Relaxed surfaces of Co3Cu4 (I4/mmm)

Miller indices refer to the conventional cell with roughly a = 2.5 Å, c = 24.8 Å. A slab's termination, or an adsorbate's site, needn't be the most stable one. Unless it was free, the lattice is the bulk crystal's, which may come from another functional.

A (001) slab (6 Co and 8 Cu atoms), relaxed in r2SCAN with the first 10 atoms held:
14
Lattice="2.5039 0 0 0 2.5039 0 0 0 37.3431" pbc="T T F"
Cu 1.252 1.252 10.693
Co 0 0 12.521
Co 1.252 1.252 14.23
Co 0 0 15.938
Cu 1.252 1.252 17.766
Cu 0 0 19.577
Cu 1.252 1.252 21.389
Cu 0 0 23.199
Co 1.252 1.252 25.028
Co 0 0 26.736
Cu 1.252 1.252 7.116
Cu 0 0 8.873
Co 1.252 1.252 28.449
Cu 0 0 30.218

A (001) slab with C added as an adsorbate (1 C, 24 Co and 32 Cu atoms, net moment 0.1 μB), relaxed in r2SCAN with the first 48 atoms held:
57
Lattice="5.0078 0 0 0 5.0078 0 0 0 37.3431" pbc="T T F"
Cu 1.252 1.252 5.866
Cu 3.756 1.252 5.866
Cu 1.252 3.756 5.866
Cu 3.756 3.756 5.866
Cu 0 0 7.623
Cu 2.504 0 7.623
Cu 0 2.504 7.623
Cu 2.504 2.504 7.623
Cu 1.252 1.252 9.443
Cu 3.756 1.252 9.443
Cu 1.252 3.756 9.443
Cu 3.756 3.756 9.443
Co 0 0 11.271
Co 2.504 0 11.271
Co 0 2.504 11.271
Co 2.504 2.504 11.271
Co 1.252 1.252 12.98
Co 3.756 1.252 12.98
Co 1.252 3.756 12.98
Co 3.756 3.756 12.98
Co 0 0 14.688
Co 2.504 0 14.688
Co 0 2.504 14.688
Co 2.504 2.504 14.688
Cu 1.252 1.252 16.516
Cu 3.756 1.252 16.516
Cu 1.252 3.756 16.516
Cu 3.756 3.756 16.516
Cu 0 0 18.327
Cu 2.504 0 18.327
Cu 0 2.504 18.327
Cu 2.504 2.504 18.327
Cu 1.252 1.252 20.139
Cu 3.756 1.252 20.139
Cu 1.252 3.756 20.139
Cu 3.756 3.756 20.139
Cu 0 0 21.949
Cu 2.504 0 21.949
Cu 0 2.504 21.949
Cu 2.504 2.504 21.949
Co 1.252 1.252 23.778
Co 3.756 1.252 23.778
Co 1.252 3.756 23.778
Co 3.756 3.756 23.778
Co 0 0 25.486
Co 2.504 0 25.486
Co 0 2.504 25.486
Co 2.504 2.504 25.486
Co 1.252 1.252 27.228
Co 3.756 1.252 27.168
Co 1.252 3.756 27.168
Co 3.756 3.756 27.207
C 1.252 1.252 29.134
Cu 2.567 2.567 29.065
Cu 4.944 2.567 29.065
Cu 2.567 4.944 29.065
Cu 4.944 4.944 29.065

A (001) slab with O added as an adsorbate (24 Co, 32 Cu and 1 O atoms, net moment 0.4 μB), relaxed in r2SCAN with the first 48 atoms held:
57
Lattice="5.0078 0 0 0 5.0078 0 0 0 37.3431" pbc="T T F"
Cu 1.252 1.252 5.866
Cu 3.756 1.252 5.866
Cu 1.252 3.756 5.866
Cu 3.756 3.756 5.866
Cu 0 0 7.623
Cu 2.504 0 7.623
Cu 0 2.504 7.623
Cu 2.504 2.504 7.623
Cu 1.252 1.252 9.443
Cu 3.756 1.252 9.443
Cu 1.252 3.756 9.443
Cu 3.756 3.756 9.443
Co 0 0 11.271
Co 2.504 0 11.271
Co 0 2.504 11.271
Co 2.504 2.504 11.271
Co 1.252 1.252 12.98
Co 3.756 1.252 12.98
Co 1.252 3.756 12.98
Co 3.756 3.756 12.98
Co 0 0 14.688
Co 2.504 0 14.688
Co 0 2.504 14.688
Co 2.504 2.504 14.688
Cu 1.252 1.252 16.516
Cu 3.756 1.252 16.516
Cu 1.252 3.756 16.516
Cu 3.756 3.756 16.516
Cu 0 0 18.327
Cu 2.504 0 18.327
Cu 0 2.504 18.327
Cu 2.504 2.504 18.327
Cu 1.252 1.252 20.139
Cu 3.756 1.252 20.139
Cu 1.252 3.756 20.139
Cu 3.756 3.756 20.139
Cu 0 0 21.949
Cu 2.504 0 21.949
Cu 0 2.504 21.949
Cu 2.504 2.504 21.949
Co 1.252 1.252 23.778
Co 3.756 1.252 23.778
Co 1.252 3.756 23.778
Co 3.756 3.756 23.778
Co 0 0 25.486
Co 2.504 0 25.486
Co 0 2.504 25.486
Co 2.504 2.504 25.486
Co 1.252 1.252 27.153
Co 3.756 1.252 27.175
Co 1.252 3.756 27.175
Co 3.756 3.756 27.307
Cu 2.518 2.518 29.035
Cu 4.994 2.518 29.035
Cu 2.518 4.994 29.035
Cu 4.994 4.994 29.035
O 1.252 1.252 29.831

A (001) slab with O added as an adsorbate (24 Co, 32 Cu and 1 O atoms, net moment 0.2 μB), relaxed in r2SCAN with the first 48 atoms held:
57
Lattice="5.0078 0 0 0 5.0078 0 0 0 37.3431" pbc="T T F"
Cu 0 0 5.875
Cu 2.504 0 5.875
Cu 0 2.504 5.875
Cu 2.504 2.504 5.875
Co 1.252 1.252 7.644
Co 3.756 1.252 7.644
Co 1.252 3.756 7.644
Co 3.756 3.756 7.644
Co 0 0 9.357
Co 2.504 0 9.357
Co 0 2.504 9.357
Co 2.504 2.504 9.357
Co 1.252 1.252 11.065
Co 3.756 1.252 11.065
Co 1.252 3.756 11.065
Co 3.756 3.756 11.065
Cu 0 0 12.894
Cu 2.504 0 12.894
Cu 0 2.504 12.894
Cu 2.504 2.504 12.894
Cu 1.252 1.252 14.704
Cu 3.756 1.252 14.704
Cu 1.252 3.756 14.704
Cu 3.756 3.756 14.704
Cu 0 0 16.516
Cu 2.504 0 16.516
Cu 0 2.504 16.516
Cu 2.504 2.504 16.516
Cu 1.252 1.252 18.327
Cu 3.756 1.252 18.327
Cu 1.252 3.756 18.327
Cu 3.756 3.756 18.327
Co 0 0 20.155
Co 2.504 0 20.155
Co 0 2.504 20.155
Co 2.504 2.504 20.155
Co 1.252 1.252 21.864
Co 3.756 1.252 21.864
Co 1.252 3.756 21.864
Co 3.756 3.756 21.864
Co 0 0 23.572
Co 2.504 0 23.572
Co 0 2.504 23.572
Co 2.504 2.504 23.572
Cu 1.252 1.252 25.401
Cu 3.756 1.252 25.401
Cu 1.252 3.756 25.401
Cu 3.756 3.756 25.401
Cu 0 0 27.141
Cu 2.504 0 27.217
Cu 0 2.504 27.217
Cu 2.504 2.504 27.296
Cu 1.264 1.264 29.034
Cu 3.744 1.264 29.034
Cu 1.264 3.744 29.034
Cu 3.744 3.744 29.034
O 0 0 29.838
